Relaxed structures from a DFT study of gaseous PH2Br; name: bromophosphine

They can include metastable forms and fragments. An ion may have rearranged or come apart. Learned potentials proposed many of the starting structures.

The neutral form of PH2Br (1 Br, 2 H and 1 P atoms, singlet), relaxed in ωB97X-D3(BJ):
4
pbc="F F F"
P -0.461 0.026 -0.497
H 0.75 -0.602 -0.871
H 0.179 1.262 -0.242
Br -0.468 -0.686 1.609

The cation of PH2Br (1 Br, 2 H and 1 P atoms, charge +1, doublet), relaxed in ωB97X-D3(BJ):
4
pbc="F F F"
P -0.286 -0.008 -0.302
H 0.668 -0.789 -0.976
H 0.024 1.357 -0.427
Br -0.406 -0.56 1.706

The anion of PH2Br (1 Br, 2 H and 1 P atoms, charge -1, doublet), relaxed in ωB97X-D3(BJ):
4
pbc="F F F"
P -0.459 0.153 -0.825
H 0.73 -0.614 -0.909
H 0.22 1.27 -0.277
Br -0.492 -0.809 2.011
